Relaxed surfaces of Y2Zr2N3 (R-3m)

Miller indices refer to the conventional cell with roughly a = 3.4 Å, c = 31.7 Å. A slab's termination, or an adsorbate's site, needn't be the most stable one. Unless it was free, the lattice is the bulk crystal's, which may come from another functional.

A (01-18) slab (15 N, 10 Y and 10 Zr atoms, net moment 1.9 μB), relaxed in r2SCAN:
35
Lattice="3.3631 0 0 0 13.451 0 0 0 25.0267" pbc="T T F"
Y 1.682 8.429 7.737
N 0 10.04 7.715
N 0 6.376 7.769
Y 1.682 11.801 7.794
N 0 0.123 7.859
Zr 1.682 5.012 7.941
Zr 1.682 1.543 8.074
N 1.682 8.399 10.032
N 1.682 4.985 10.07
Y 0 10.131 10.14
Zr 0 3.35 10.182
Y 0 6.728 10.169
N 1.682 11.834 10.15
Zr 0 13.394 10.176
N 0 3.229 12.451
Y 1.682 4.988 12.487
N 0 6.724 12.513
Y 1.682 8.46 12.54
Zr 1.682 11.759 12.47
Zr 1.682 1.689 12.556
N 0 10.219 12.576
Zr 0 10.098 14.845
Zr 0 0.055 14.85
N 1.682 1.615 14.876
Y 0 3.318 14.887
Y 0 6.721 14.858
N 1.682 5.05 14.994
N 1.682 8.464 14.956
Zr 1.682 11.905 16.953
Zr 1.682 8.436 17.085
Y 1.682 1.647 17.232
N 0 13.325 17.168
N 0 3.409 17.312
Y 1.682 5.019 17.289
N 0 7.073 17.258

A (0 1 -1 11) slab (15 N, 10 Y and 10 Zr atoms, net moment 2.6 μB), relaxed in r2SCAN with the first 13 atoms held:
35
Lattice="3.3631 0 0 1.6815 15.3184 0 0 0 25.3697" pbc="T T F"
Zr 3.363 4.043 10.788
Zr 3.363 7.395 11.339
N 1.682 8.908 11.456
Y 3.363 10.681 11.826
N 1.682 12.363 12.107
Y 3.363 14.045 12.389
N 3.363 0.5 12.759
Zr 1.682 2.013 12.876
Zr 1.682 5.364 13.427
N 3.363 6.877 13.544
Y 1.682 8.651 13.914
N 3.363 10.333 14.195
Y 1.682 12.014 14.477
Y 3.363 14.99 7.638
N 3.363 1.16 7.902
Y 1.682 2.893 8.26
N 3.363 4.588 8.528
Zr 1.682 5.95 8.969
Zr 1.682 9.322 9.362
N 3.363 10.757 9.457
Y 1.682 12.625 9.695
N 3.363 14.325 9.841
Y 3.363 0.781 10.31
N 1.682 2.47 10.581
N 3.363 13.733 14.798
Zr 3.363 0.106 15.049
Zr 3.363 3.398 15.509
N 1.682 4.835 15.618
Y 3.363 6.63 15.946
N 1.682 8.316 16.298
Y 3.363 9.919 16.539
N 3.363 1.774 16.816
N 1.682 11.863 16.859
Zr 3.363 13.247 16.915
Zr 1.682 0.96 17.668

A (01-15) slab (12 N, 8 Y and 8 Zr atoms, net moment 2.2 μB), relaxed in r2SCAN:
28
Lattice="3.3631 0 0 1.6815 12.0072 0 0 0 25.3061" pbc="T T F"
Y 3.363 0.772 8.69
N 1.681 2.535 8.665
Zr 3.364 3.87 8.682
N 3.363 11.175 8.799
Y 1.681 9.544 8.953
N 3.363 7.8 9.168
Zr 1.681 6.402 9.421
Zr 1.681 2.523 11.014
N 3.363 1.051 11.078
Y 3.363 11.395 11.221
N 1.681 9.752 11.309
N 1.681 6.447 11.644
Y 3.363 8.143 11.552
Zr 3.363 4.957 11.837
Zr 3.363 1.163 13.469
N 3.363 11.68 13.662
Y 1.682 9.984 13.754
N 3.363 8.375 13.998
Y 1.682 6.732 14.085
N 3.363 5.069 14.228
Zr 1.682 3.597 14.292
Zr 3.364 11.725 15.885
N 1.681 10.327 16.139
Y 3.363 8.583 16.353
N 1.682 6.952 16.508
Zr 3.362 2.25 16.624
N 1.682 3.585 16.641
Y 3.363 5.348 16.616

A (0001) slab (3 N, 2 Y and 2 Zr atoms, net moment 1.2 μB), relaxed in r2SCAN with the first 3 atoms held:
7
Lattice="3.3631 0 0 -1.6815 2.9125 0 0 0 24.7524" pbc="T T F"
Y 0 1.942 10.454
N 0 0 11.983
Zr 1.682 0.971 13.15
Y 0 0 7.679
N 1.682 0.971 8.966
Zr 0 0 16.017
N 1.682 0.971 16.55
